Relaxed structures: Cmcm Sr2Ta2O7(010) on Fd-3m Ge(110)

1 cell of Sr2Ta2O7(010) on 1 of Ge(110), with [100] along [1-10]; the film is strained by +1.2% and −0.5% in the plane and −0.1% along its normal. The learned potential PET-MAD placed the film on the substrate, for up to three pairs of terminations. DFT then relaxed up to 6 Å on each side of the interface, with the rest of the substrate held and the rest of the film rigid, and the same atoms of each slab alone.

The strained slab of Cmcm Sr2Ta2O7(010) alone (28 O, 8 Sr and 8 Ta atoms), relaxed in r2SCAN+rVV10:
44
Lattice="4.0008 0 0 0 5.658 0 0 0 38.4" pbc="T T F"
O 3.998 2.06 6.813
O 3.998 4.926 6.985
Sr 1.997 0.698 7.302
Ta 3.998 3.429 8.022
O 1.997 3.347 8.358
O 3.997 1.885 9.665
O 3.998 4.642 9.806
Ta 3.998 0.501 10.957
Sr 1.998 3.328 10.961
O 1.997 0.507 11.136
O 3.999 1.909 12.444
O 3.994 4.742 12.448
O 1.996 3.323 13.726
Sr 1.996 0.494 13.912
Ta 3.997 3.323 13.933
O 3.995 1.869 15.154
O 3.998 4.776 15.155
O 1.996 0.495 16.52
Ta 3.997 0.494 16.795
O 3.997 1.841 18.073
O 3.996 4.802 18.071
Sr 1.996 3.321 18.221
Sr 3.997 0.492 20.251
O 1.997 1.973 20.403
O 1.996 4.669 20.397
Ta 1.996 3.323 21.677
O 3.997 3.325 21.952
O 1.995 1.949 23.318
O 1.998 4.698 23.319
Ta 1.996 0.495 24.539
Sr 3.997 3.324 24.56
O 3.997 0.494 24.744
O 1.998 1.909 26.026
O 1.994 4.742 26.031
O 3.997 3.323 27.308
Sr 0.004 0.495 27.514
Ta 2.005 3.324 27.509
O 1.993 1.881 28.742
O 1.996 4.772 28.735
O 3.998 0.492 30.12
Ta 2.001 0.487 30.462
Sr 3.998 3.31 31.1
O 1.998 1.925 31.584
O 1.997 4.698 31.571
